Relaxed point defects in N2MgLi4 (C2/m)

Each is one defect in a periodic cell, named by the atoms that it adds and removes. Nearby atoms may have rearranged, and its site needn't be the most stable one. Unless it was free, the lattice is the bulk crystal's, which may come from another functional.

One N vacancy (Li48Mg12N23, charge +3), loosely relaxed in r2SCAN:
83
Lattice="5.7534 -5.3821 6.0743 5.7534 5.3821 6.0743 -7.7084 -5.3821 6.191" pbc="T T T"
Li 0.364 -1.761 2.278
Li 1.36 0.001 3.208
Li -1.342 -1.784 3.83
N 0.75 -1.79 4.321
Li 2.616 -1.763 4.705
Li 2.618 1.763 4.708
Li -4.082 -3.689 4.862
N 4.568 -1.769 4.886
N 4.573 1.768 4.89
N -2.166 -3.619 4.976
Mg -0.049 -3.59 5.108
Mg -0.061 -0.001 5.144
Li 4.088 -3.59 5.629
Li -2.612 -1.833 5.639
Li 4.089 3.591 5.629
Li 4.098 -0.001 5.736
Li 0.752 -5.382 6.466
Li 0.69 -1.802 6.559
Mg 4.859 -5.38 7.042
Mg -1.867 -3.555 7.143
Mg 4.8 -1.805 7.088
Mg 4.795 1.804 7.094
N 0.256 -3.609 7.317
N 0.16 -0.001 7.305
N -6.459 -5.381 7.395
Li 2.204 -3.647 7.432
Li 2.13 0 7.481
Li -4.502 -5.381 7.7
N 4.048 -3.597 7.858
N -2.731 -1.774 7.923
N 4.007 -0.002 7.895
N 4.049 3.6 7.857
N -2.622 -5.382 7.978
Li -0.549 -5.383 8.171
Li -0.724 -1.619 8.331
Li 6.118 -3.619 8.352
Li 5.897 -0.001 8.586
Li 3.416 -5.382 8.984
Li 3.383 -1.801 9.045
Li 3.385 1.798 9.044
Li 0.556 -7.683 9.139
Li -3.295 -7.321 9.078
Li -3.295 -3.438 9.081
Li 0.557 -3.081 9.14
Li 7.197 -1.803 9.231
Li 7.195 1.804 9.23
Li 0.464 -0.002 9.303
Li 4.413 -3.6 9.906
Li -2.705 -5.38 9.971
Li -2.358 -1.644 9.957
Li 4.229 -0.001 10.048
N -0.178 -9.011 10.419
N 6.505 -3.594 10.396
N -0.177 -1.75 10.419
N 6.547 0 10.418
Li 8.414 0 10.765
Li 1.664 -5.382 10.858
Li 1.673 -1.696 10.938
N 3.537 -5.384 10.985
N 3.589 -1.767 11.051
Mg 5.707 -1.793 11.181
Mg -1.147 -7.468 11.343
Mg -1.141 -3.299 11.338
Mg -0.988 0.002 11.316
Li 3.142 -3.553 11.714
Li 3.177 -0.002 11.908
Li 6.442 -3.583 12.633
Li -0.157 -9.028 12.829
Li -0.157 -1.734 12.828
Li -0.562 -5.382 13.05
Mg 3.767 -5.384 13.116
Mg 3.887 -1.828 13.218
N -0.743 -7.221 13.385
N -0.746 -3.541 13.381
N 6.011 -1.774 13.39
Li 1.198 -7.129 13.524
Li 1.197 -3.634 13.523
Li 7.958 -1.736 13.505
N 3.022 -3.611 13.996
Li 5.029 -3.768 14.408
Li 2.352 -5.382 15.087
Li 3.392 -3.735 16.03
N 2.654 -5.382 17.126

One N vacancy (Li48Mg12N23, charge -1), relaxed in r2SCAN:
83
Lattice="5.7534 -5.3821 6.0743 5.7534 5.3821 6.0743 -7.7084 -5.3821 6.191" pbc="T T T"
Li 0.377 -1.795 2.292
Li 1.387 -0.006 3.199
Li -1.354 -1.762 3.868
N 0.773 -1.788 4.321
Li 2.647 -1.734 4.715
Li 2.648 1.728 4.717
Li -4.13 -3.555 4.815
N 4.606 -1.795 4.895
N 4.608 1.789 4.893
N -2.163 -3.62 4.954
Mg -0.049 -3.577 5.113
Mg -0.032 0.002 5.151
Li 4.095 -3.584 5.633
Li -2.735 -1.791 5.577
Li 4.097 3.579 5.632
Li 4.143 -0.004 5.712
Li 0.659 -5.379 6.513
Li 0.69 -1.795 6.579
Mg 4.834 -5.384 7.066
Mg -1.89 -3.557 7.103
Mg 4.848 -1.812 7.08
Mg 4.847 1.806 7.081
N 0.224 -3.578 7.296
N 0.193 0.001 7.311
N -6.499 -5.379 7.388
Li 2.171 -3.635 7.489
Li 2.15 0.005 7.503
Li -4.548 -5.382 7.633
N -2.673 -5.383 7.932
N 4.04 -3.594 7.868
N -2.72 -1.781 7.943
N 4.027 -0.004 7.876
N 4.04 3.59 7.868
Li -0.55 -5.385 8.343
Li 6.135 -3.594 8.366
Li -0.693 -1.666 8.361
Li 6.042 -0.001 8.463
Li 3.365 -5.376 9.03
Li 3.375 -1.824 9.033
Li 3.372 1.832 9.034
Li -3.306 -7.284 9.071
Li -3.305 -3.477 9.071
Li 0.502 -7.536 9.228
Li 0.508 -3.235 9.229
Li 7.216 -1.81 9.258
Li 0.414 -0.004 9.343
Li 7.219 1.807 9.258
Li 4.401 -3.611 9.943
Li -2.572 -5.381 9.975
Li -2.324 -1.728 10.004
Li 4.314 0.004 9.982
N -0.251 -9.057 10.414
N 6.527 -3.586 10.397
N -0.252 -1.706 10.412
N 6.518 0.003 10.422
Li 1.611 -5.382 10.781
Li 8.377 0 10.79
Li 1.621 -1.836 10.894
N 3.631 -5.385 11.011
N 3.592 -1.768 11.028
N 10.305 -0.004 10.974
Mg 5.705 -1.799 11.188
Mg -0.967 -7.268 11.287
Mg -0.964 -3.494 11.29
Mg -1.035 0 11.283
Li 3.016 -3.595 11.649
Li 3.119 -0.003 11.815
Li 6.443 -3.582 12.654
Li -0.278 -8.997 12.762
Li -0.276 -1.764 12.768
Li -0.355 -5.38 12.918
Mg 3.794 -5.385 13.123
Mg 3.861 -1.83 13.178
N 5.978 -1.796 13.37
N -0.768 -7.207 13.475
Li 1.2 -7.159 13.483
N -0.77 -3.553 13.476
Li 1.201 -3.603 13.481
Li 7.923 -1.744 13.567
N 3.036 -3.608 14.021
Li 5.059 -3.726 14.438
Li 2.386 -5.38 15.127
Li 3.426 -3.651 16.081

One N vacancy (Li48Mg12N23, charge +2, atomic moments summing to 0.4 μB), loosely relaxed in r2SCAN:
83
Lattice="5.7534 -5.3821 6.0743 5.7534 5.3821 6.0743 -7.7084 -5.3821 6.191" pbc="T T T"
Li 0.365 -1.774 2.278
Li 1.362 0.001 3.198
Li -1.352 -1.782 3.845
N 0.755 -1.792 4.326
Li 2.624 -1.76 4.707
Li 2.624 1.761 4.708
Li -4.094 -3.673 4.85
N 4.579 -1.768 4.886
N 4.579 1.767 4.887
N -2.169 -3.609 4.968
Mg -0.051 -3.584 5.117
Mg -0.056 -0.001 5.142
Li 4.1 -3.587 5.623
Li 4.101 3.588 5.623
Li -2.629 -1.825 5.656
Li 4.11 0 5.732
Li 0.714 -5.382 6.487
Li 0.693 -1.798 6.56
Mg 4.848 -5.382 7.045
Mg -1.877 -3.569 7.135
Mg 4.81 -1.81 7.088
Mg 4.812 1.81 7.089
N 0.24 -3.597 7.309
N 0.173 -0.001 7.305
N -6.479 -5.381 7.386
Li 2.189 -3.641 7.434
Li 2.137 -0.001 7.495
Li -4.524 -5.381 7.652
N 4.035 -3.598 7.863
N -2.725 -1.781 7.924
N 4.014 0 7.885
N 4.036 3.598 7.863
N -2.648 -5.382 7.968
Li -0.546 -5.383 8.25
Li -0.7 -1.657 8.332
Li 6.119 -3.608 8.352
Li 5.976 0 8.5
Li 3.409 -5.383 8.991
Li 3.383 -1.807 9.04
Li 3.383 1.804 9.041
Li -3.297 -7.292 9.074
Li -3.299 -3.468 9.075
Li 0.529 -7.6 9.177
Li 0.529 -3.166 9.179
Li 7.17 -1.807 9.247
Li 7.171 1.809 9.247
Li 0.436 -0.001 9.305
Li 4.403 -3.602 9.919
Li -2.659 -5.381 9.974
Li -2.335 -1.694 9.971
Li 4.296 -0.001 10.002
N -0.194 -9.005 10.428
N 6.509 -3.592 10.4
N -0.195 -1.758 10.428
N 6.522 -0.001 10.413
Li 1.668 -5.385 10.828
Li 8.395 0 10.766
Li 1.66 -1.71 10.924
N 10.346 0 10.942
N 3.552 -5.385 10.996
N 3.585 -1.777 11.042
Mg 5.703 -1.8 11.19
Mg -1.095 -7.377 11.328
Mg -1.095 -3.387 11.33
Mg -1.003 0.001 11.302
Li 3.124 -3.56 11.729
Li 3.174 -0.002 11.859
Li 6.446 -3.586 12.634
Li -0.221 -9.014 12.793
Li -0.221 -1.748 12.794
Li -0.436 -5.381 12.985
Mg 3.784 -5.383 13.133
Mg 3.877 -1.814 13.208
N -0.756 -7.205 13.418
N -0.755 -3.556 13.419
N 5.994 -1.786 13.382
Li 7.943 -1.742 13.508
Li 1.191 -7.16 13.558
Li 1.193 -3.603 13.558
N 3.031 -3.602 13.998
Li 5.053 -3.727 14.406
Li 2.382 -5.381 15.113
Li 3.417 -3.686 16.045

One N vacancy (Li48Mg12N23, charge -2, atomic moments summing to 0.9 μB), loosely relaxed in r2SCAN:
83
Lattice="5.7534 -5.3821 6.0743 5.7534 5.3821 6.0743 -7.7084 -5.3821 6.191" pbc="T T T"
Li 0.39 -1.815 2.253
Li 1.355 -0.008 3.189
Li -1.315 -1.714 3.845
N 0.787 -1.783 4.32
Li 2.642 -1.764 4.709
Li 2.644 1.756 4.707
Li -4.129 -3.523 4.767
N -2.168 -3.612 4.942
N 4.574 -1.785 4.893
N 4.576 1.775 4.892
Mg -0.062 -3.573 5.113
Mg -0.016 0.004 5.183
Li -2.723 -1.773 5.555
Li 4.085 -3.589 5.668
Li 4.126 -0.004 5.714
Li 4.085 3.58 5.669
Li 0.691 -5.378 6.506
Li 0.723 -1.806 6.597
Mg 4.827 -5.387 7.095
Mg -1.894 -3.553 7.094
Mg 4.845 -1.808 7.077
Mg 4.845 1.8 7.078
N 0.2 -3.57 7.262
N 0.204 0.003 7.335
N -6.503 -5.382 7.392
Li -4.56 -5.375 7.616
Li 2.157 -3.694 7.581
Li 2.148 -0.001 7.584
N 4.064 -3.587 7.85
N 4.063 3.579 7.85
N -2.689 -5.382 7.915
N 4.031 -0.004 7.86
N -2.698 -1.809 7.975
Li -0.54 -5.385 8.3
Li 6.147 -3.581 8.326
Li -0.682 -1.697 8.368
Li 6.037 -0.004 8.439
Li 3.379 -1.881 9.03
Li 3.377 1.895 9.032
Li -3.305 -7.285 9.058
Li 3.285 -5.372 9.063
Li -3.305 -3.473 9.059
Li 0.483 -7.448 9.222
Li 0.484 -3.319 9.222
Li 7.211 -1.801 9.239
Li 7.214 1.789 9.242
Li 0.389 -0.004 9.366
Li 4.44 -3.653 9.921
Li -2.559 -5.382 9.963
Li -2.324 -1.746 10.024
Li 4.291 0.004 9.969
N 6.542 -3.593 10.393
N 6.503 0.003 10.409
N -0.268 -9.035 10.456
N -0.267 -1.732 10.457
Li 1.631 -5.382 10.804
Li 1.627 -1.865 10.839
Li 8.369 -0.005 10.798
N 3.699 -5.38 11.01
N 3.59 -1.77 11.017
N 10.297 -0.006 10.98
Mg 5.694 -1.803 11.189
Mg -0.99 -7.218 11.294
Mg -0.989 -3.546 11.299
Mg -1.051 -0.002 11.307
Li 3.033 -3.608 11.634
Li 3.094 -0.001 11.809
Li -0.252 -8.986 12.733
Li 6.479 -3.571 12.673
Li -0.248 -1.777 12.739
Li -0.284 -5.383 12.933
Mg 3.766 -5.383 13.127
Mg 3.862 -1.828 13.17
N 5.956 -1.806 13.336
Li 1.22 -7.078 13.447
Li 1.221 -3.689 13.449
N -0.786 -7.212 13.474
N -0.784 -3.551 13.477
Li 7.911 -1.678 13.658
N 3.057 -3.573 14.048
Li 5.072 -3.693 14.445
Li 2.386 -5.381 15.133
Li 3.429 -3.632 16.099

One interstitial N atom (Li48Mg12N25, charge +1, atomic moments summing to 1.4 μB), loosely relaxed in r2SCAN:
85
Lattice="5.7534 -5.3821 6.0743 5.7534 5.3821 6.0743 -7.7084 -5.3821 6.191" pbc="T T T"
N 1.26 0.317 1.842
Li 0.468 -1.759 2.303
Li 1.551 0.12 3.67
Li -1.327 -1.792 3.841
N 0.761 -1.737 4.379
Li 2.624 -1.891 4.708
Li -4.116 -3.53 4.813
N -2.17 -3.56 4.939
N 4.553 -1.815 4.871
N 4.551 1.763 4.866
Li 2.622 1.976 4.856
Mg -0.051 -3.56 5.157
Mg -0.149 0.047 5.205
Li 4.101 -3.57 5.633
Li 4.078 -0.007 5.597
Li 4.25 3.588 5.595
Li -2.606 -1.758 5.694
Li 0.685 -1.76 6.531
Li 0.687 -5.343 6.6
N -6.412 -5.7 6.912
Mg 4.715 -5.362 7.043
Mg 4.834 -1.794 7.033
Mg -1.898 -3.559 7.132
Mg 4.845 1.791 7.064
N 0.227 -3.555 7.3
N 0.197 0.025 7.325
Li 2.167 0.02 7.373
Li -4.521 -5.514 7.531
Li 2.161 -3.529 7.528
N -2.711 -5.369 7.925
N 4.043 -3.58 7.879
N -2.74 -1.782 7.919
N 4.018 0 7.86
N 4.076 3.609 7.855
Li 6.085 -0.02 8.321
Li -0.606 -5.396 8.389
Li -0.517 -1.744 8.369
Li 6.076 -3.46 8.56
Li 3.446 -1.718 9.004
Li 3.386 1.804 9.014
Li -3.32 -7.231 9.065
Li 3.398 -5.348 9.068
Li -3.463 -3.743 9.065
Li 0.575 0.162 9.224
Li 7.106 1.709 9.24
Li 0.422 -7.141 9.301
Li 0.367 -3.597 9.286
Li 7.197 -1.689 9.271
Li -2.305 -2.044 9.86
Li -2.346 -5.461 9.959
Li 4.305 -3.534 10.028
Li 4.397 0.047 9.951
N -0.236 -5.462 10.431
N -0.238 -1.936 10.393
N 6.516 0.035 10.384
N -0.228 -9.027 10.457
N 6.513 -3.542 10.545
Li 1.65 -1.794 10.706
Li 1.612 -5.37 10.85
Li 8.358 0.017 10.859
N 3.533 -5.33 11.048
N 3.57 -1.763 11.017
Mg -1.084 -0.116 10.957
N 10.302 0.023 10.979
Mg -1.039 -7.208 11.25
Mg -1.066 -3.739 11.222
Mg 5.705 -1.745 11.235
Li 3.041 -3.552 11.827
Li 3.11 0.03 11.759
Li -0.182 -2.042 12.423
Li -0.425 -9.017 12.643
Li -0.267 -5.442 12.724
Li 6.386 -3.546 12.659
Mg 3.814 -5.354 13.234
Mg 3.854 -1.763 13.18
N -0.772 -7.216 13.448
N -0.742 -3.636 13.42
N 5.973 -1.747 13.401
Li 7.939 -1.777 13.55
Li 1.169 -7.274 13.573
Li 1.179 -3.66 13.692
N 3.035 -3.547 14.015
Li 5.103 -3.548 14.486
Li 2.364 -5.525 15.196
Li 3.351 -3.602 16.06

One interstitial N atom (Li48Mg12N25, charge +3), loosely relaxed in r2SCAN:
85
Lattice="5.7534 -5.3821 6.0743 5.7534 5.3821 6.0743 -7.7084 -5.3821 6.191" pbc="T T T"
Li 0.318 -1.818 2.281
Li 1.362 -0.039 3.118
Li -1.285 -1.818 3.836
N 0.803 -1.799 4.247
Li 2.706 -1.789 4.563
Li 2.559 1.74 4.651
Li -4.137 -3.614 4.804
N 4.628 -1.807 4.89
N -2.186 -3.6 5.005
N 4.444 1.826 5.009
Mg -0.024 -3.607 5.084
Mg -0.039 -0.006 5.105
Li -2.603 -1.816 5.493
Li 4.054 -3.585 5.669
Li 4.077 -0.013 5.667
Li 3.765 3.56 5.935
Li 1.013 -1.822 6.267
Li 0.703 -5.395 6.525
Mg 4.81 -5.388 7.098
Mg -1.771 -3.73 7.094
Mg 4.876 -1.809 7.062
Mg 4.798 1.775 7.117
N 0.327 -3.559 7.193
N 0.314 -0.026 7.23
N -6.5 -5.419 7.289
Li -4.551 -5.361 7.55
Li 2.223 0.023 7.508
Li 2.213 -3.643 7.553
N 4.075 -3.589 7.886
N 4.072 -0.035 7.895
N -2.696 -5.406 7.96
Li -0.084 -1.773 7.98
N 3.972 3.582 7.953
Li -0.65 -5.639 8.366
Li 6.13 -3.571 8.364
N -2.337 -1.765 8.366
Li 6.124 -0.026 8.359
Li -3.371 -7.206 9.009
Li 3.427 -1.79 8.977
Li 3.408 -5.424 9.085
Li 0.162 -3.826 9.143
Li 3.374 1.794 9.079
N -1.468 -2.423 9.197
Li 0.286 0.236 9.188
Li 7.152 1.793 9.197
Li -3.1 -3.83 9.251
Li 7.104 -1.79 9.296
Li 0.435 -7.204 9.377
Li 4.391 -3.573 9.915
Li 4.394 -0.025 9.924
Li -2.274 -8.767 10.03
Li -2.272 -5.648 10.01
N -0.601 -1.762 10.024
N -0.23 -8.973 10.425
N -0.238 -5.405 10.425
N 6.451 -3.589 10.389
Li -2.854 -1.772 10.408
N 6.457 -0.033 10.381
Li 1.467 -1.888 10.634
Li 1.614 -5.358 10.844
Li 8.307 0.021 10.766
N 3.431 -1.819 10.989
N 10.214 -0.027 11.045
N 3.563 -5.418 11.103
Mg 5.647 -1.808 11.208
Mg -1.168 -3.735 11.296
Mg -1.159 0.104 11.259
Mg -0.933 -7.184 11.35
Li 3.067 -3.614 11.722
Li 3.017 -0.027 11.692
Li 6.473 -3.585 12.601
Li -0.251 -8.997 12.747
Li -0.202 -5.406 12.785
Li -0.331 -1.814 12.883
Mg 3.755 -1.804 13.116
Mg 3.978 -5.287 13.206
N -0.749 -3.595 13.385
N 5.903 -1.806 13.38
N -0.614 -7.2 13.476
Li 1.202 -3.608 13.586
Li 7.823 -1.791 13.71
Li 1.352 -7.271 13.824
N 3.049 -3.595 14.037
Li 5.1 -3.391 14.43
Li 2.532 -5.141 15.279

One interstitial N atom (Li48Mg12N25, charge -1), loosely relaxed in r2SCAN:
85
Lattice="5.7534 -5.3821 6.0743 5.7534 5.3821 6.0743 -7.7084 -5.3821 6.191" pbc="T T T"
N 0.865 -0.022 1.21
Li 0.262 -1.774 2.256
Li 1.366 -0.004 3.16
Li -1.391 -1.795 3.92
N 0.738 -1.826 4.339
Li 2.633 -1.803 4.667
Li 2.598 1.71 4.666
Li -4.099 -3.618 4.76
N 4.564 -1.792 4.919
N 4.542 1.774 4.888
N -2.18 -3.606 5.012
Mg -0.038 -0.035 5.147
Mg -0.048 -3.594 5.156
Li 4.149 -3.604 5.578
Li 4.151 -0.012 5.594
Li 4.015 3.528 5.62
Li -2.691 -1.838 5.748
Li 0.702 -5.421 6.553
Li 0.71 -1.811 6.599
Li -3.887 -5.062 6.821
Mg 4.64 -5.429 7.058
Mg 4.789 -1.801 7.092
Mg 4.817 1.763 7.065
Mg -1.783 -3.529 7.221
N 0.295 -3.59 7.323
N 6.927 -1.838 7.314
N 0.232 -0.032 7.343
Li 2.178 -3.623 7.43
Li 2.172 -0.018 7.491
N -5.41 -5.443 7.683
N 3.97 -3.604 7.922
N -2.687 -1.783 7.921
N 4.017 -0.013 7.884
N 3.961 3.527 7.916
N -2.422 -5.352 7.953
Li 5.975 -3.653 8.348
Li 6.173 -0.03 8.345
Li -0.467 -5.361 8.42
Li -0.603 -1.7 8.461
Li -3.973 -6.372 8.676
Li 3.347 -5.399 9.076
Li -3.428 -3.901 9.052
Li 3.306 -1.906 9.074
Li 3.413 1.782 9.054
Li 7.075 1.862 9.239
Li 0.361 -7.236 9.35
Li 0.48 -3.486 9.338
Li 7.056 -1.91 9.281
Li 0.475 -0.033 9.401
Li -2.56 -8.561 9.768
Li 4.417 -0.082 9.833
Li -2.472 -1.935 9.941
Li -2.149 -5.568 9.981
Li 4.371 -3.639 10.008
N 6.474 -3.619 10.426
N 6.417 -0.04 10.443
N -0.209 -9.018 10.468
N -0.182 -5.437 10.549
N -0.23 -1.765 10.48
Li 8.287 -0.021 10.703
Li 1.662 -5.4 10.901
N 3.597 -5.424 11.034
Li 1.635 -1.697 11.024
N 10.168 -0.057 10.975
N 3.579 -1.84 11.06
Mg -1.202 0.025 11.206
Mg -1.026 -3.575 11.303
Mg 5.677 -1.86 11.26
Mg -0.992 -7.288 11.384
Li 3.103 -3.601 11.826
Li 3.688 -0.038 11.799
Li -0.272 -5.397 12.714
Li 6.435 -3.63 12.67
Li -0.236 -1.678 12.766
Li -0.219 -9.137 12.89
Mg 3.858 -5.421 13.161
Mg 3.875 -1.85 13.337
N 5.996 -1.842 13.411
N -0.78 -3.588 13.46
Li 7.884 -1.85 13.613
Li 1.174 -7.249 13.725
Li 1.17 -3.516 13.664
N 3.05 -3.675 13.937
Li 5.155 -3.721 14.513
Li 2.489 -5.338 15.155

One interstitial N atom (Li48Mg12N25, charge -3), relaxed in r2SCAN:
85
Lattice="5.7534 -5.3821 6.0743 5.7534 5.3821 6.0743 -7.7084 -5.3821 6.191" pbc="T T T"
N 0.998 -0.103 1.11
Li 0.369 -1.641 2.33
Li 1.469 0.411 2.994
Li -1.43 -1.834 3.902
N 0.676 -1.861 4.382
Li 2.63 1.791 4.379
Li 2.562 -1.676 4.519
N 4.493 -1.796 4.823
Li -4.205 -3.593 4.93
N -2.246 -3.593 5.002
N 4.714 1.79 5.007
Mg -0.059 -0.032 5.066
Mg -0.133 -3.592 5.205
Li 3.976 -3.595 5.498
Li 4.111 0.059 5.562
Li 4.107 3.517 5.563
Li -2.638 -1.79 5.8
Li 0.726 -5.393 6.513
Li 0.723 -1.79 6.513
Mg 4.719 -5.414 6.991
Mg 4.724 -1.775 6.992
Mg 4.889 1.789 7.128
Mg -1.934 -3.592 7.212
N 6.757 -1.693 7.184
N 0.212 -3.591 7.327
N 0.275 0.008 7.274
Li 2.166 0.045 7.446
Li 2.104 -3.591 7.487
Li -4.475 -5.116 7.776
N -2.529 -5.482 7.916
N 3.924 -3.595 7.859
N -2.529 -1.703 7.918
N 3.979 0.006 7.928
N 3.979 3.571 7.928
Li -0.533 -5.411 8.339
Li -0.535 -1.775 8.341
Li 5.855 -3.599 8.361
Li 6.124 -0.161 8.402
N -5.024 -3.592 8.685
Li -3.248 -7.067 9.018
Li 3.377 -5.405 9.026
Li 3.377 -1.776 9.025
Li 7.219 -2.215 9.066
Li 3.295 1.79 9.05
Li -3.312 -3.586 9.229
Li 0.4 -7.199 9.313
Li 0.38 -3.593 9.324
Li 0.4 0.013 9.313
Li 6.992 1.789 9.301
Li -2.203 -5.356 9.987
Li 4.293 -3.59 10.048
Li -2.205 -1.821 9.992
Li 4.326 0.034 9.976
N -0.247 -8.973 10.351
N -0.185 -5.398 10.456
N 6.301 -3.59 10.474
N -0.186 -1.782 10.458
N 6.43 0.06 10.456
Li 8.316 -0.13 10.59
Li 1.644 -5.438 10.866
Li 1.643 -1.747 10.866
N 10.248 -0.014 10.899
N 3.552 -5.399 11.022
N 3.55 -1.788 11.02
Mg 5.691 -1.767 11.143
Mg -1.05 -7.235 11.31
Mg -1.049 0.055 11.31
Mg -0.947 -3.591 11.361
Li 3.023 -3.593 11.819
Li 3.117 -0.014 11.873
Li 6.443 -3.592 12.491
Li -0.249 -5.423 12.772
Li -0.25 -1.756 12.774
Li -0.276 -8.972 13.15
Mg 3.932 -5.353 13.162
Mg 3.936 -1.832 13.158
N 6.032 -1.808 13.349
N -0.677 -3.589 13.512
Li 7.92 -1.847 13.523
Li 1.216 -3.591 13.773
Li 1.278 -7.446 13.853
N 3.101 -3.591 13.94
Li 5.253 -3.593 14.395
Li 2.505 -5.497 15.092
Li 3.421 -3.59 15.961

One interstitial N atom (Li48Mg12N25, charge +2, atomic moments summing to 0.7 μB), loosely relaxed in r2SCAN:
85
Lattice="5.7534 -5.3821 6.0743 5.7534 5.3821 6.0743 -7.7084 -5.3821 6.191" pbc="T T T"
N 1.271 0.279 1.818
Li 0.404 -1.836 2.297
Li 1.58 0.168 3.691
Li -1.364 -1.762 3.852
N 0.758 -1.701 4.34
Li 2.625 -1.882 4.68
Li -4.106 -3.54 4.783
N -2.17 -3.552 4.935
N 4.549 -1.82 4.868
N 4.547 1.75 4.855
Li 2.623 1.992 4.867
Mg -0.054 -3.545 5.142
Mg -0.158 0.064 5.206
Li 4.078 -3.567 5.629
Li 4.058 -0.018 5.596
Li 4.256 3.57 5.591
Li -2.63 -1.749 5.704
Li 0.692 -1.735 6.533
Li 0.694 -5.326 6.596
N -6.358 -5.702 6.953
Mg 4.605 -5.367 7.027
Mg 4.827 -1.803 7.015
Mg 4.839 1.769 7.036
Mg -1.897 -3.546 7.12
N 0.228 -3.53 7.281
N 0.203 0.035 7.326
Li 2.171 0.034 7.4
Li 2.156 -3.506 7.523
Li -4.463 -5.561 7.562
N 4.079 3.592 7.846
N -2.685 -5.362 7.931
N 4.035 -3.586 7.886
N -2.733 -1.776 7.92
N 4.031 -0.009 7.854
Li 6.064 -0.024 8.348
Li -0.621 -5.387 8.389
Li -0.53 -1.747 8.354
Li 6.026 -3.467 8.562
Li 3.467 -1.711 8.997
Li 3.409 1.812 9.009
Li -3.282 -7.239 9.074
Li 3.368 -5.315 9.09
Li -3.45 -3.746 9.057
Li 0.561 0.11 9.241
Li 7.135 1.692 9.246
Li 0.455 -7.075 9.299
Li 0.369 -3.59 9.274
Li 7.19 -1.724 9.281
Li -2.313 -2.063 9.847
Li -2.353 -5.443 9.973
Li 4.28 -3.523 10.048
Li 4.378 0.049 9.965
N -0.238 -5.458 10.443
N -0.229 -1.932 10.39
N 6.507 0.043 10.382
N -0.241 -9.067 10.51
N 6.512 -3.532 10.53
Li 1.675 -1.804 10.656
Li 1.61 -5.343 10.866
Mg -1.125 -0.152 10.941
Li 8.347 -0.007 10.853
N 3.576 -1.761 11.019
N 10.288 0.012 10.992
N 3.528 -5.319 11.057
Mg -1.058 -7.209 11.233
Mg -1.076 -3.727 11.221
Mg 5.711 -1.735 11.239
Li 3.036 -3.541 11.847
Li 3.102 0.03 11.767
Li -0.075 -2.061 12.381
Li -0.389 -8.996 12.586
Li -0.258 -5.448 12.704
Li 6.392 -3.538 12.667
Mg 3.822 -5.347 13.236
Mg 3.866 -1.764 13.178
N -0.734 -3.609 13.419
N 5.978 -1.736 13.412
N -0.768 -7.244 13.457
Li 1.178 -7.274 13.59
Li 7.94 -1.783 13.551
Li 1.194 -3.669 13.719
N 3.047 -3.543 14.031
Li 5.119 -3.553 14.507
Li 2.362 -5.539 15.197
Li 3.331 -3.62 16.077

One interstitial N atom (Li48Mg12N25, charge -2, atomic moments summing to 0.7 μB), relaxed in r2SCAN:
85
Lattice="5.7534 -5.3821 6.0743 5.7534 5.3821 6.0743 -7.7084 -5.3821 6.191" pbc="T T T"
N 1.032 -0.069 1.133
Li 0.367 -1.662 2.32
Li 1.475 0.315 3.05
Li -1.419 -1.828 3.893
N 0.696 -1.841 4.367
Li 2.654 1.79 4.398
Li 2.578 -1.73 4.577
N 4.51 -1.789 4.84
Li -4.175 -3.593 4.862
N -2.231 -3.593 4.988
N 4.677 1.79 4.984
Mg -0.065 -0.024 5.081
Mg -0.111 -3.591 5.189
Li 4.022 -3.594 5.534
Li 4.099 0.051 5.593
Li 4.096 3.526 5.594
Li -2.644 -1.788 5.781
Li 0.71 -5.393 6.524
Li 0.708 -1.788 6.525
Mg 4.734 -5.414 7.008
Mg 4.737 -1.772 7.008
Mg 4.879 1.789 7.118
Mg -1.915 -3.593 7.176
N 6.79 -1.727 7.209
N 0.213 -3.591 7.323
N 0.259 0.011 7.278
Li 2.114 -3.591 7.482
Li 2.16 0.031 7.465
Li -4.535 -5.158 7.736
N -2.582 -5.453 7.919
N 3.942 -3.593 7.858
N -2.581 -1.733 7.921
N 3.988 0.007 7.916
N 3.988 3.571 7.916
Li 5.884 -3.595 8.346
Li -0.56 -5.4 8.352
Li -0.56 -1.787 8.354
Li 6.122 -0.141 8.394
N -4.999 -3.592 8.679
Li -3.27 -7.092 9.027
Li 3.383 -5.397 9.024
Li 3.383 -1.785 9.025
Li 3.321 1.79 9.036
Li 7.227 -2.119 9.125
Li -3.264 -3.589 9.206
Li 0.387 -7.19 9.313
Li 0.384 -3.594 9.321
Li 0.388 0.004 9.313
Li 7.009 1.79 9.28
Li -2.232 -5.382 10.004
Li 4.302 -3.591 10.033
Li -2.233 -1.799 10.009
Li 4.337 0.028 9.967
N -0.243 -8.973 10.385
N 6.358 -3.592 10.433
N 6.449 0.043 10.442
N -0.2 -5.401 10.461
N -0.2 -1.78 10.462
Li 8.331 -0.074 10.649
Li 1.639 -5.429 10.858
Li 1.639 -1.758 10.858
N 10.264 -0.018 10.916
N 3.556 -5.389 11.022
N 3.557 -1.798 11.022
Mg 5.69 -1.776 11.154
Mg -1.045 -7.225 11.309
Mg -0.965 -3.591 11.344
Mg -1.044 0.044 11.308
Li 3.028 -3.593 11.816
Li 3.11 -0.016 11.853
Li 6.46 -3.591 12.505
Li -0.256 -5.421 12.761
Li -0.256 -1.759 12.761
Li -0.254 -8.972 13.037
Mg 3.914 -5.363 13.167
Mg 3.913 -1.824 13.167
N 6.013 -1.81 13.352
N -0.697 -3.59 13.492
Li 7.913 -1.832 13.54
Li 1.204 -3.592 13.745
Li 1.218 -7.405 13.813
N 3.088 -3.593 13.957
Li 5.243 -3.593 14.402
Li 2.485 -5.473 15.102
Li 3.427 -3.59 15.977
